Relaxed point defects in CdIn4Sb4Te (P1)

Each is one defect in a periodic cell, named by the atoms that it adds and removes. Nearby atoms may have rearranged, and its site needn't be the most stable one. Unless it was free, the lattice is the bulk crystal's, which may come from another functional.

One Te vacancy (Cd5In20Sb20Te4, charge +2), relaxed in r2SCAN+rVV10:
49
Lattice="-6.5255 7.2869 7.3089 -9.792 -0.0128 -7.3009 -6.5381 -7.2913 7.3012" pbc="T T T"
In -9.836 1.342 -2.982
Sb -11.471 -0.74 -2.119
Sb -4.95 -0.749 -2.116
In -9.771 -2.876 -1.507
In -13.041 4.457 -1.434
Te -14.727 2.209 -0.725
Te -8.24 2.21 -0.726
Cd -6.556 0.032 0.028
Cd -13.051 -0.009 0.059
Cd -16.031 6.888 0.147
Sb -8.162 -2.151 0.668
Sb -14.69 -2.171 0.768
Sb -11.456 5.136 0.762
In -13.089 -4.34 1.501
In -16.389 2.945 1.531
In -9.904 2.946 1.533
Sb -14.653 -6.547 2.208
Sb -4.908 0.65 2.188
Sb -17.924 0.712 2.18
Sb -11.399 0.686 2.18
In -9.731 -1.468 2.869
In -16.305 -1.433 2.942
In -3.178 -1.444 2.939
In -13.054 5.819 2.965
Sb -4.823 -3.669 3.594
Sb -8.141 3.622 3.628
Sb -17.891 -3.64 3.748
Sb -11.382 -3.64 3.652
Sb -14.668 3.613 3.657
In -10.034 -6.074 3.897
In -19.553 1.391 4.335
In -13.062 1.384 4.305
In -6.566 1.393 4.33
Sb -14.687 -0.741 5.124
Sb -8.253 -0.708 5.145
In -6.229 -2.515 5.685
In -13.065 -2.919 5.802
In -9.765 4.398 5.774
Te -17.954 2.177 6.591
Te -11.45 2.196 6.571
Cd -16.296 -0.095 7.287
Cd -9.771 -0.009 7.381
Sb -11.436 -2.167 7.964
Sb -8.219 5.095 8.002
In -13.115 2.997 8.795
In -10.13 -4.23 9.255
Sb -14.582 0.682 9.37
In -13.032 -1.506 10.201
Sb -11.447 -0.697 12.373

One Te vacancy (Cd5In20Sb20Te4, charge -2), relaxed in r2SCAN+rVV10:
49
Lattice="-6.5255 7.2869 7.3089 -9.792 -0.0128 -7.3009 -6.5381 -7.2913 7.3012" pbc="T T T"
Cd -9.778 -0.11 -7.096
In -9.888 1.531 -2.885
Sb -11.486 -0.707 -2.158
Sb -4.672 -0.408 -2.147
In -9.759 -2.814 -1.443
In -13.117 4.504 -1.432
Te -14.783 2.215 -0.689
Te -8.133 2.227 -0.686
Cd -13.242 -0.211 -0.019
Cd -6.364 -0.058 0.09
Sb -15.07 -2.352 0.438
Sb -8.121 -2.157 0.751
Sb -11.464 5.161 0.756
In -13.233 -4.212 1.503
In -9.904 2.927 1.502
In -16.393 2.993 1.605
Sb -11.509 0.671 2.064
Sb -17.919 0.703 2.21
Sb -4.734 0.911 2.156
Sb -14.708 -6.491 2.286
In -16.27 -1.548 2.89
In -9.806 -1.418 2.928
In -3.408 -1.416 2.992
In -12.911 5.994 3.042
Sb -11.372 -3.688 3.602
Sb -8.137 3.566 3.642
Sb -18.071 -3.598 3.677
Sb -14.596 3.738 3.702
Sb -5.046 -3.632 3.791
In -6.53 1.284 4.287
In -19.663 1.441 4.289
In -13.069 1.411 4.279
In -9.274 -5.541 4.441
Sb -14.671 -0.752 5.096
Sb -8.187 -0.852 5.163
In -7.311 -3.59 5.747
In -9.75 4.528 5.76
In -12.876 -2.809 5.855
Te -11.392 2.233 6.521
Te -18.012 2.224 6.588
Cd -16.305 -0.047 7.258
Cd -9.786 -0.09 7.351
Sb -11.194 -2.416 8.075
Sb -8.289 5.126 8.102
In -9.106 -4.638 8.345
In -13.062 2.89 8.81
Sb -14.624 0.632 9.394
In -12.956 -1.559 10.12
Sb -11.589 -0.639 12.462

One Te vacancy (Cd5In20Sb20Te4, charge -1, atomic moments summing to 0.5 μB), relaxed in r2SCAN+rVV10:
49
Lattice="-6.5255 7.2869 7.3089 -9.792 -0.0128 -7.3009 -6.5381 -7.2913 7.3012" pbc="T T T"
In -9.856 1.431 -2.937
Sb -4.689 -0.472 -2.151
Sb -11.48 -0.739 -2.146
In -9.746 -2.848 -1.465
In -13.075 4.469 -1.471
Te -14.754 2.203 -0.719
Te -8.15 2.208 -0.72
Cd -13.206 -0.175 -0.006
Cd -6.41 -0.073 0.034
Cd -16.118 6.929 0.195
Sb -15.007 -2.333 0.473
Sb -8.134 -2.166 0.735
Sb -11.449 5.134 0.731
In -13.192 -4.238 1.491
In -9.895 2.916 1.495
In -16.379 2.94 1.59
Sb -11.488 0.666 2.084
Sb -4.728 0.856 2.084
Sb -14.661 -6.528 2.247
Sb -17.936 0.687 2.2
In -16.228 -1.497 2.889
In -9.788 -1.424 2.92
In -3.387 -1.452 3.006
In -12.9 5.95 3.017
Sb -11.348 -3.695 3.61
Sb -8.136 3.546 3.64
Sb -17.952 -3.614 3.681
Sb -14.592 3.716 3.678
Sb -5.108 -3.605 3.879
In -6.481 1.292 4.257
In -13.051 1.42 4.29
In -19.667 1.49 4.267
In -9.344 -5.599 4.518
Sb -8.144 -0.853 5.135
Sb -14.683 -0.711 5.114
In -12.954 -2.835 5.772
In -9.734 4.504 5.773
In -7.36 -3.557 5.976
Te -11.423 2.274 6.546
Te -18.002 2.208 6.568
Cd -16.309 -0.04 7.293
Cd -9.733 0.018 7.264
Sb -11.358 -2.172 7.987
Sb -8.274 5.078 8.116
In -9.48 -4.281 8.519
In -13.064 2.926 8.863
Sb -14.655 0.688 9.443
In -13.043 -1.527 10.162
Sb -11.512 -0.672 12.396

One Te vacancy (Cd5In20Sb20Te4, charge -3, atomic moments summing to 0.5 μB), loosely relaxed in r2SCAN+rVV10:
49
Lattice="-6.5255 7.2869 7.3089 -9.792 -0.0128 -7.3009 -6.5381 -7.2913 7.3012" pbc="T T T"
In -9.85 1.506 -2.951
Sb -11.492 -0.7 -2.196
Sb -4.749 -0.455 -2.239
In -9.788 -2.827 -1.458
In -13.164 4.534 -1.452
Te -14.789 2.212 -0.715
Te -8.135 2.207 -0.712
Cd -13.17 -0.158 -0.009
Cd -6.351 -0.083 0.045
Sb -14.924 -2.304 0.568
Sb -8.142 -2.156 0.729
Sb -11.485 5.142 0.732
In -9.883 2.935 1.495
In -13.178 -4.293 1.608
In -16.442 2.981 1.565
Sb -14.83 -6.548 2.103
Sb -11.466 0.666 2.103
Sb -4.732 0.896 2.124
Sb -17.949 0.681 2.223
In -16.255 -1.525 2.946
In -9.813 -1.495 2.949
In -3.396 -1.446 2.932
In -13.017 5.963 2.975
Sb -8.136 3.665 3.615
Sb -11.229 -3.86 3.674
Sb -18.061 -3.598 3.675
Sb -14.652 3.688 3.677
Sb -5.033 -3.623 3.79
In -6.547 1.38 4.214
In -19.711 1.401 4.308
In -13.071 1.4 4.293
In -9.024 -5.738 4.765
Sb -8.143 -0.773 5.11
Sb -14.635 -0.778 5.152
In -12.818 -2.871 5.818
In -9.81 4.518 5.766
In -7.147 -3.403 5.894
Te -18.019 2.202 6.591
Te -11.409 2.198 6.555
Cd -7.098 -6.875 7.323
Cd -16.291 -0.055 7.312
Cd -9.755 -0.137 7.315
Sb -11.129 -2.486 8.047
Sb -8.251 5.173 8.039
In -9.026 -4.721 8.359
In -13.101 2.896 8.833
Sb -14.632 0.636 9.454
In -12.869 -1.504 10.106
Sb -11.692 -0.593 12.568

One Sb vacancy (Cd5In20Sb19Te5, charge +3), relaxed in r2SCAN+rVV10:
49
Lattice="-6.5255 7.2869 7.3089 -9.792 -0.0128 -7.3009 -6.5381 -7.2913 7.3012" pbc="T T T"
In -9.775 1.397 -3.063
Sb -4.928 -0.78 -2.211
Sb -11.481 -0.63 -2.137
In -10.108 -3.004 -2.023
In -13.023 4.427 -1.491
Te -14.679 2.189 -0.742
Te -8.266 2.199 -0.71
Cd -6.19 0.413 -0.106
Cd -16.281 7.258 0.02
Cd -13.114 -0.091 0.064
Sb -14.758 -2.193 0.706
Sb -11.437 5.112 0.705
In -13.159 -4.297 1.541
In -16.374 2.884 1.468
In -9.844 3.004 1.589
Sb -14.654 -6.58 2.126
Sb -11.409 0.742 2.111
Sb -17.941 0.69 2.175
Sb -4.85 0.705 2.248
In -16.33 -1.486 2.905
In -3.166 -1.439 2.882
In -13.024 5.857 2.87
In -10.067 -1.289 3.423
Sb -14.582 3.589 3.564
Sb -17.93 -3.666 3.675
Sb -11.42 -3.718 3.684
Sb -4.793 -3.604 3.736
Sb -8.134 3.675 3.697
In -19.572 1.341 4.34
In -13.1 1.302 4.29
In -6.542 1.463 4.327
In -9.787 -5.932 4.353
Sb -14.734 -0.784 5.102
Sb -8.091 -0.684 5.234
In -13.068 -2.901 5.845
In -6.55 -2.942 5.839
In -9.733 4.447 5.878
Te -11.441 2.194 6.52
Te -8.228 -5.116 6.615
Te -17.977 2.184 6.63
Cd -16.311 -0.095 7.248
Cd -9.792 -0.06 7.369
Sb -11.458 -2.183 8.013
Sb -8.105 5.12 8.028
In -9.875 -4.318 8.877
In -12.729 2.442 9.019
Sb -14.752 0.637 9.448
In -13.001 -1.475 10.231
Sb -11.458 -0.721 12.448

One Sb vacancy (Cd5In20Sb19Te5, charge -3), relaxed in r2SCAN+rVV10:
49
Lattice="-6.5255 7.2869 7.3089 -9.792 -0.0128 -7.3009 -6.5381 -7.2913 7.3012" pbc="T T T"
In -9.855 1.33 -2.99
Sb -11.236 -0.96 -2.123
Sb -5.154 -0.765 -1.973
In -13.024 4.432 -1.463
In -8.896 -2.584 -1.011
Te -8.151 2.249 -0.801
Te -14.655 2.152 -0.679
Cd -12.871 -0.108 -0.006
Cd -16.301 7.225 0.061
Cd -7.078 -0.37 0.228
Sb -14.65 -2.206 0.714
Sb -11.384 5.138 0.713
In -7.345 -3.972 1.446
In -12.988 -4.369 1.522
In -9.873 2.886 1.491
In -16.39 2.932 1.558
Sb -4.995 0.566 2.131
Sb -14.637 -6.575 2.173
Sb -11.176 0.489 2.167
Sb -17.978 0.681 2.156
In -8.864 -1.396 2.415
In -16.295 -1.49 2.89
In -13.026 5.768 2.929
In -3.26 -1.545 3.048
Sb -5.063 -3.722 3.499
Sb -11.159 -3.452 3.505
Sb -17.983 -3.695 3.631
Sb -14.651 3.586 3.684
Sb -8.189 3.598 3.711
In -12.941 1.377 4.201
In -19.606 1.455 4.345
In -10.046 -5.921 4.363
In -6.529 1.358 4.371
Sb -14.711 -0.668 5.094
Sb -8.225 -0.731 5.161
In -12.962 -2.814 5.643
In -6.467 -2.846 5.799
In -9.877 4.394 5.866
Te -17.862 2.369 6.517
Te -8.247 -5.096 6.581
Te -11.642 2.243 6.689
Cd -16.302 0.048 7.322
Cd -9.885 0.003 7.325
Sb -11.51 -2.194 8.005
Sb -8.22 5.109 8.051
In -9.979 -4.425 8.827
Sb -14.781 0.695 9.596
In -13.107 -1.474 10.236
Sb -11.467 -0.71 12.432

One Sb vacancy (Cd5In20Sb19Te5, charge -2, atomic moments summing to 0.5 μB), relaxed in r2SCAN+rVV10:
49
Lattice="-6.5255 7.2869 7.3089 -9.792 -0.0128 -7.3009 -6.5381 -7.2913 7.3012" pbc="T T T"
In -9.828 1.337 -3.008
Sb -11.231 -0.932 -2.138
Sb -5.153 -0.778 -1.975
In -13.021 4.435 -1.472
In -9.032 -2.717 -1.073
Te -8.136 2.169 -0.774
Te -14.635 2.154 -0.692
Cd -12.86 -0.108 -0.007
Cd -16.306 7.237 0.062
Cd -7.065 -0.455 0.255
Sb -14.645 -2.193 0.711
Sb -11.378 5.131 0.709
In -12.994 -4.357 1.512
In -7.288 -3.912 1.482
In -16.38 2.93 1.534
In -9.826 2.912 1.495
Sb -5.005 0.555 2.138
Sb -17.969 0.688 2.147
Sb -14.617 -6.579 2.161
Sb -11.158 0.525 2.153
In -8.986 -1.471 2.533
In -16.31 -1.502 2.874
In -13.013 5.763 2.927
In -3.241 -1.54 3.033
Sb -5.053 -3.693 3.517
Sb -11.188 -3.473 3.529
Sb -17.986 -3.71 3.625
Sb -14.629 3.564 3.644
Sb -8.161 3.648 3.704
In -12.937 1.347 4.208
In -19.602 1.454 4.316
In -10.028 -5.922 4.392
In -6.522 1.387 4.369
Sb -14.723 -0.696 5.081
Sb -8.226 -0.683 5.195
In -12.973 -2.825 5.68
In -6.474 -2.811 5.804
In -9.871 4.387 5.866
Te -17.858 2.371 6.505
Te -8.24 -5.079 6.585
Te -11.664 2.256 6.693
Cd -16.317 0.036 7.288
Cd -9.903 0.012 7.345
Sb -11.511 -2.194 8.02
Sb -8.209 5.11 8.041
In -9.985 -4.438 8.821
Sb -14.815 0.748 9.555
In -13.085 -1.404 10.235
Sb -11.455 -0.688 12.447

One Sb vacancy (Cd5In20Sb19Te5, charge -4, atomic moments summing to 0.5 μB), relaxed in r2SCAN+rVV10:
49
Lattice="-6.5255 7.2869 7.3089 -9.792 -0.0128 -7.3009 -6.5381 -7.2913 7.3012" pbc="T T T"
In -9.864 1.338 -2.983
Sb -11.276 -0.934 -2.148
Sb -5.105 -0.735 -1.985
In -13.029 4.427 -1.461
In -9.079 -2.606 -0.819
Te -8.17 2.184 -0.763
Te -14.692 2.162 -0.697
Cd -12.884 -0.084 -0.025
Cd -16.302 7.215 0.058
Cd -7.047 -0.516 0.247
Sb -14.652 -2.194 0.714
Sb -11.401 5.145 0.732
In -7.129 -3.821 1.329
In -13.008 -4.365 1.54
In -9.898 2.876 1.491
In -16.363 2.958 1.6
Sb -5.004 0.574 2.099
Sb -14.647 -6.579 2.18
Sb -11.253 0.525 2.184
Sb -17.96 0.695 2.159
In -9.064 -1.53 2.299
In -16.275 -1.461 2.908
In -3.282 -1.524 3.038
In -13.035 5.766 2.97
Sb -5.007 -3.747 3.525
Sb -17.966 -3.674 3.632
Sb -11.207 -3.477 3.553
Sb -8.176 3.609 3.671
Sb -14.723 3.653 3.799
In -12.997 1.431 4.206
In -9.968 -5.929 4.315
In -6.554 1.341 4.334
In -19.582 1.432 4.372
Sb -8.244 -0.781 5.048
Sb -14.706 -0.666 5.129
In -13.011 -2.861 5.687
In -6.456 -2.835 5.78
In -9.848 4.4 5.834
Te -8.232 -5.083 6.584
Te -11.538 2.189 6.629
Te -17.864 2.334 6.554
Cd -9.792 -0.05 7.275
Cd -16.272 0.043 7.389
Sb -11.492 -2.191 7.998
Sb -8.225 5.105 8.053
In -9.974 -4.424 8.835
Sb -14.657 0.822 9.55
In -13.112 -1.438 10.206
Sb -11.473 -0.724 12.425

One Cd vacancy (Cd4In20Sb20Te5, charge -2), relaxed in r2SCAN+rVV10:
49
Lattice="-6.5255 7.2869 7.3089 -9.792 -0.0128 -7.3009 -6.5381 -7.2913 7.3012" pbc="T T T"
In -9.749 1.348 -3.125
Sb -11.453 -0.714 -2.198
Sb -4.909 -0.732 -2.195
In -9.776 -2.861 -1.497
In -13.117 4.506 -1.521
Te -8.195 2.178 -0.76
Te -14.734 2.177 -0.701
Cd -13.033 -0.077 0.021
Cd -6.462 -0.049 0.028
Sb -14.687 -2.228 0.714
Sb -8.169 -2.178 0.715
Sb -11.47 5.097 0.712
In -16.488 3.028 1.52
In -9.843 2.962 1.527
In -13.217 -4.501 1.572
Sb -14.899 -6.735 1.85
Sb -17.957 0.713 2.202
Sb -11.395 0.703 2.166
Sb -4.819 0.683 2.17
In -3.124 -1.519 2.803
In -16.296 -1.473 2.899
In -9.784 -1.493 2.92
In -13.084 5.919 2.897
Sb -14.666 3.642 3.64
Sb -17.949 -3.661 3.672
Sb -11.435 -3.695 3.665
Sb -4.818 -3.666 3.652
Sb -8.114 3.652 3.667
In -13.072 1.406 4.313
In -6.523 1.386 4.289
In -9.763 -5.879 4.377
In -19.694 1.241 4.365
Sb -14.724 -0.721 5.141
Sb -8.185 -0.738 5.129
In -6.525 -2.915 5.812
In -13.033 -2.858 5.852
In -9.675 4.471 5.911
Te -8.071 -5.217 6.609
Te -17.994 2.194 6.587
Te -11.438 2.22 6.594
Cd -9.767 -0.062 7.342
Cd -16.313 -0.063 7.358
Sb -7.908 5.41 7.91
Sb -11.44 -2.181 8.077
In -9.795 -4.365 8.758
In -13.124 2.929 8.872
Sb -14.658 0.667 9.503
In -12.932 -1.429 10.378
Sb -11.678 -0.631 12.795

One In vacancy (Cd5In19Sb20Te5, charge -3), relaxed in r2SCAN+rVV10:
49
Lattice="-6.5255 7.2869 7.3089 -9.792 -0.0128 -7.3009 -6.5381 -7.2913 7.3012" pbc="T T T"
In -9.766 1.38 -2.999
Sb -4.646 -0.375 -2.341
Sb -11.452 -0.74 -2.179
In -9.761 -2.888 -1.454
In -13.034 4.465 -1.474
Te -14.726 2.19 -0.74
Te -8.148 2.186 -0.724
Cd -6.382 -0.162 -0.169
Cd -13.031 -0.068 0.04
Sb -14.695 -2.211 0.734
Sb -8.137 -2.178 0.725
Sb -11.43 5.139 0.739
In -9.847 2.943 1.531
In -16.405 2.964 1.535
In -13.047 -4.311 1.668
Sb -14.652 -6.603 2.141
Sb -4.883 0.715 2.104
Sb -17.945 0.692 2.169
Sb -11.372 0.656 2.179
In -9.84 -1.63 2.945
In -3.254 -1.461 2.896
In -16.272 -1.459 2.957
In -12.932 5.867 3.055
Sb -4.928 -3.652 3.618
Sb -11.162 -4.025 3.737
Sb -17.936 -3.665 3.668
Sb -14.646 3.649 3.662
Sb -8.141 3.662 3.681
In -19.63 1.4 4.317
In -13.072 1.369 4.301
In -6.572 1.377 4.251
Sb -8.177 -0.769 5.109
Sb -14.697 -0.747 5.196
In -12.907 -2.902 5.654
In -9.899 4.549 5.765
In -6.548 -2.965 5.865
Te -8.332 -5.108 6.456
Te -17.983 2.158 6.602
Te -11.471 2.203 6.586
Cd -6.576 -7.215 7.31
Cd -9.781 -0.083 7.299
Cd -16.147 -0.023 7.516
Sb -11.495 -2.18 8.015
Sb -8.19 5.136 7.973
In -9.812 -4.335 8.77
In -13.267 2.767 8.847
Sb -14.976 0.826 9.9
In -13.167 -1.319 10.137
Sb -11.515 -0.713 12.406

One interstitial Te atom (Cd5In20Sb20Te6, charge -2), loosely relaxed in r2SCAN+rVV10:
51
Lattice="-6.5255 7.2869 7.3089 -9.792 -0.0128 -7.3009 -6.5381 -7.2913 7.3012" pbc="T T T"
In -9.815 1.381 -3.23
In -7.197 -0.889 -2.733
Sb -11.322 -0.796 -2.224
In -9.682 -3.037 -1.612
In -13.207 4.353 -1.57
Sb -4.1 -0.287 -1.022
Te -8.197 2.191 -0.85
Te -14.728 2.088 -0.65
Cd -12.865 -0.068 -0.024
Cd -0.135 0.005 0.03
Cd -6.68 -0.088 0.112
Sb -11.429 5.067 0.484
Sb -8.225 -2.306 0.728
Sb -14.634 -2.114 0.682
In -9.827 2.967 1.399
In -13.269 -4.411 1.479
In -16.331 2.804 1.711
Sb -14.623 -6.764 2.045
Sb -11.281 0.675 2.135
Sb -17.976 0.593 2.164
Sb -4.858 0.655 2.197
In -9.763 -1.564 2.938
In -16.3 -1.547 2.876
In -3.129 -1.516 2.872
Te -11.218 5.915 3.234
Sb -18.01 -3.683 3.616
Sb -11.469 -3.736 3.575
Sb -8.11 3.607 3.594
Sb -14.459 3.659 3.56
Sb -4.813 -3.667 3.65
In -9.913 -6.049 4.046
In -13.04 1.352 4.209
In -19.624 1.299 4.307
In -6.479 1.432 4.32
Sb -14.651 -0.777 5.017
Sb -8.135 -0.716 5.075
In -13.008 -2.91 5.788
In -6.426 -2.81 5.815
In -9.714 4.382 5.804
Te -8.135 -4.974 6.421
Te -11.43 2.162 6.52
Te -18.024 2.142 6.567
Cd -16.275 -0.102 7.147
Cd -9.752 -0.088 7.255
Sb -11.412 -2.216 7.979
Sb -8.038 4.935 8.038
In -9.815 -4.421 8.705
In -13.046 2.912 8.83
Sb -14.627 0.669 9.293
In -13.042 -1.481 10.155
Sb -11.58 -0.724 12.433

One interstitial Te atom (Cd5In20Sb20Te6, charge -1, atomic moments summing to 0.5 μB), loosely relaxed in r2SCAN+rVV10:
51
Lattice="-6.5255 7.2869 7.3089 -9.792 -0.0128 -7.3009 -6.5381 -7.2913 7.3012" pbc="T T T"
In -9.903 1.42 -3.128
In -7.01 -0.975 -2.924
Sb -11.432 -0.768 -2.208
In -13.225 4.366 -1.564
In -9.867 -3.02 -1.487
Sb -4.16 -0.351 -1.103
Te -8.171 2.199 -0.883
Te -14.731 2.116 -0.625
Cd -6.781 -0.147 -0.053
Cd -12.953 -0.092 0.018
Cd -0.067 -0.059 0.062
Sb -11.239 5.009 0.308
Sb -8.292 -2.303 0.746
Sb -14.655 -2.187 0.708
In -9.771 2.891 1.39
In -13.225 -4.421 1.588
In -16.3 2.938 1.703
Sb -4.961 0.619 2.09
Sb -11.315 0.68 2.126
Sb -14.686 -6.717 2.191
Sb -17.894 0.673 2.186
In -3.189 -1.478 2.845
In -16.318 -1.548 2.872
In -9.758 -1.511 2.989
Te -11.14 5.901 3.003
Sb -18.069 -3.671 3.596
Sb -11.406 -3.721 3.632
Sb -4.815 -3.659 3.645
Sb -8.072 3.568 3.575
Sb -14.573 3.656 3.776
In -9.83 -6.028 4.071
In -13.002 1.387 4.236
In -19.618 1.312 4.285
In -6.449 1.394 4.326
Sb -14.625 -0.759 4.97
Sb -8.125 -0.715 5.131
In -9.734 4.34 5.718
In -12.986 -2.869 5.799
In -6.432 -2.84 5.81
Te -8.103 -5.028 6.472
Te -11.409 2.155 6.54
Te -18.082 2.09 6.621
Cd -16.176 -0.033 7.123
Cd -9.704 -0.071 7.329
Sb -11.389 -2.2 7.993
Sb -8.109 4.97 8.005
In -9.867 -4.461 8.687
In -13.036 2.956 8.813
Sb -14.569 0.691 9.297
In -13.029 -1.491 10.165
Sb -11.563 -0.704 12.432

One interstitial Sb atom (Cd5In20Sb21Te5, charge +1), relaxed in r2SCAN+rVV10:
51
Lattice="-6.5255 7.2869 7.3089 -9.792 -0.0128 -7.3009 -6.5381 -7.2913 7.3012" pbc="T T T"
Sb -8.073 0.652 -4.754
In -9.875 1.504 -2.79
Sb -11.47 -0.691 -2.161
Sb -4.863 -0.714 -2.047
In -9.726 -2.815 -1.669
In -13.006 4.542 -1.443
Te -14.708 2.302 -0.79
Te -8.247 2.148 -0.521
Cd -12.999 0.144 0.005
Cd -6.539 -0.134 0.096
Cd -15.994 -7.232 0.184
In -13.108 -3.987 0.649
Sb -8.261 -2.253 0.639
Sb -14.827 -1.891 0.598
Sb -11.453 5.173 0.804
In -16.369 2.95 1.486
In -9.923 2.99 1.674
Sb -17.851 0.62 1.892
Sb -4.87 0.739 2.149
Sb -11.445 0.706 2.225
Sb -11.948 -5.636 2.446
In -9.839 -1.52 2.816
In -3.184 -1.379 2.883
In -16.262 -1.441 3.002
In -13.007 5.64 3.103
Sb -4.835 -3.587 3.557
Sb -14.619 3.444 3.637
Sb -17.944 -3.584 3.71
Sb -8.149 3.658 3.746
In -19.643 1.333 3.878
Sb -11.225 -3.597 4.243
In -6.535 1.42 4.279
In -13.032 1.263 4.444
In -9.559 -5.886 4.723
Sb -8.222 -0.72 4.962
Sb -14.799 -0.723 5.299
In -6.51 -2.786 5.682
Te -17.915 2.165 5.991
In -9.69 4.474 5.953
In -13.206 -2.861 6.113
Te -11.415 2.222 6.64
Te -7.943 -4.997 6.876
Cd -9.795 -0.122 7.155
Cd -16.404 0.106 7.483
Sb -8.003 5.256 8.069
Sb -11.481 -2.088 8.163
In -13.15 2.954 8.839
In -9.897 -4.273 8.904
Sb -14.702 0.769 9.627
In -13.083 -1.419 10.365
Sb -11.412 -0.598 12.452

One interstitial Sb atom (Cd5In20Sb21Te5, charge +3), loosely relaxed in r2SCAN+rVV10:
51
Lattice="-6.5255 7.2869 7.3089 -9.792 -0.0128 -7.3009 -6.5381 -7.2913 7.3012" pbc="T T T"
In -9.792 1.222 -2.998
Sb -11.512 -0.759 -2.127
Sb -4.78 -0.633 -1.875
In -12.812 4.3 -1.753
In -9.763 -2.825 -1.494
Te -8.241 2.21 -0.761
Te -14.748 2.237 -0.679
Cd -13.068 -0.02 0.06
Cd -6.627 0.018 0.148
Sb -14.713 -2.171 0.675
Sb -8.183 -2.194 0.716
Sb -11.492 5.11 0.708
Sb -14.663 5.214 0.759
In -13.059 -4.275 1.455
In -9.933 2.874 1.508
In -16.565 2.688 1.691
Sb -14.593 -6.622 2.11
Sb -11.426 0.64 2.178
Sb -4.842 0.676 2.182
Sb -18.091 0.468 2.25
In -16.181 -1.474 2.943
In -9.765 -1.499 2.915
In -3.21 -1.487 2.931
In -12.777 5.905 3.223
Sb -17.738 -3.782 3.452
Sb -4.874 -3.684 3.619
Sb -8.158 3.582 3.588
Sb -14.629 3.652 3.645
Sb -11.439 -3.661 3.669
In -9.817 -5.877 4.24
In -13.021 1.382 4.328
In -6.531 1.381 4.291
In -19.624 1.39 4.404
Sb -8.211 -0.688 5.112
Sb -14.709 -0.702 5.185
In -6.472 -2.765 5.743
In -13.056 -2.868 5.838
In -9.68 4.381 5.794
Te -8.281 -4.897 6.486
Te -17.934 2.203 6.568
Te -11.435 2.233 6.596
Cd -6.737 -7.047 7.225
Cd -9.825 -0.055 7.269
Cd -16.32 -0.035 7.345
Sb -11.464 -2.166 8.035
Sb -8.088 5.073 8.049
In -9.92 -4.342 8.819
In -13.141 2.926 8.82
Sb -14.663 0.673 9.468
In -13.089 -1.517 10.224
Sb -11.44 -0.816 12.474

One interstitial Sb atom (Cd5In20Sb21Te5, charge -1), loosely relaxed in r2SCAN+rVV10:
51
Lattice="-6.5255 7.2869 7.3089 -9.792 -0.0128 -7.3009 -6.5381 -7.2913 7.3012" pbc="T T T"
In -9.778 1.33 -3
Sb -11.457 -0.756 -2.202
Sb -4.775 -0.546 -2.117
In -9.757 -2.864 -1.485
In -13.052 4.444 -1.427
Te -8.171 2.221 -0.728
Te -14.715 2.173 -0.646
Cd -12.997 -0.065 0.015
Cd -6.434 0.028 0.085
Te -2.435 1.217 0.27
Cd -16.145 7.087 0.263
Sb -14.736 -2.157 0.62
Sb -8.144 -2.119 0.689
Sb -11.457 5.127 0.759
In -13.152 -4.282 1.503
In -9.828 2.988 1.516
In -16.375 2.766 1.651
Sb -11.374 0.745 2.126
Sb -14.529 -6.592 2.261
Sb -17.973 0.588 2.276
Sb -5.049 0.759 2.412
In -3.182 -1.362 2.794
In -16.278 -1.569 2.867
In -9.741 -1.408 2.892
In -12.878 5.832 3.074
Sb -4.83 -3.514 3.545
Sb -11.41 -3.583 3.604
Sb -14.624 3.658 3.679
Sb -8.137 3.711 3.654
Sb -17.883 -3.682 3.819
In -9.729 -5.798 3.941
In -19.709 1.444 4.309
In -13.033 1.422 4.274
In -6.701 1.446 4.512
Sb -14.645 -0.76 4.985
Sb -8.338 -0.664 5.208
Sb -7.376 -5.33 5.409
In -6.56 -2.735 5.716
In -12.988 -2.865 5.838
In -9.72 4.511 5.829
Te -11.443 2.286 6.539
Te -18.014 2.214 6.552
Cd -16.408 -0.147 7.006
Cd -9.847 0.05 7.415
Sb -8.057 4.941 8.05
Sb -11.486 -2.09 8.082
In -13.136 2.953 8.807
Sb -14.728 0.655 9.061
In -10.075 -4.183 9.235
In -13.116 -1.331 10.231
Sb -11.498 -0.718 12.482

One interstitial Sb atom (Cd5In20Sb21Te5, charge -3), relaxed in r2SCAN+rVV10:
51
Lattice="-6.5255 7.2869 7.3089 -9.792 -0.0128 -7.3009 -6.5381 -7.2913 7.3012" pbc="T T T"
In -9.734 1.352 -3.292
In -7.182 -0.837 -2.72
Sb -11.317 -0.76 -2.268
In -13.063 4.347 -1.661
In -9.638 -2.963 -1.639
Sb -4.158 -0.105 -0.876
Te -8.308 2.313 -0.828
Te -14.686 2.125 -0.673
Cd -12.815 -0.027 -0.027
Cd -6.78 0.039 0.082
Sb -8.206 -2.262 0.728
Sb -14.576 -2.088 0.662
Sb -11.729 5.129 0.671
In -13.218 -4.406 1.427
In -9.928 3.124 1.443
In -16.313 2.914 1.647
Sb -14.526 -6.797 1.98
Sb -17.922 0.661 2.124
Sb -11.268 0.721 2.16
Sb -4.886 0.675 2.226
In -16.269 -1.506 2.835
In -3.123 -1.486 2.828
In -9.758 -1.536 2.938
Sb -17.938 -3.702 3.498
Sb -14.429 3.715 3.528
Sb -11.161 5.946 3.476
Sb -11.472 -3.707 3.566
Sb -4.793 -3.653 3.607
Sb -8.105 3.633 3.608
In -9.967 -6.053 4.038
In -13.083 1.36 4.21
In -19.585 1.329 4.278
In -6.483 1.48 4.346
Sb -14.721 -0.75 5.061
Sb -8.105 -0.706 5.071
In -9.855 4.502 5.71
In -13.029 -2.872 5.762
In -6.372 -2.794 5.797
Te -8.096 -4.958 6.382
Te -17.967 2.169 6.529
Te -11.418 2.18 6.489
Cd -16.401 -0.235 7.235
Cd -6.6 -7.273 7.256
Cd -9.726 -0.075 7.252
Sb -8.084 4.998 7.929
Sb -11.416 -2.195 7.951
In -9.837 -4.429 8.655
In -13.048 2.914 8.79
Sb -14.652 0.696 9.276
In -13.051 -1.454 10.132
Sb -11.502 -0.744 12.365
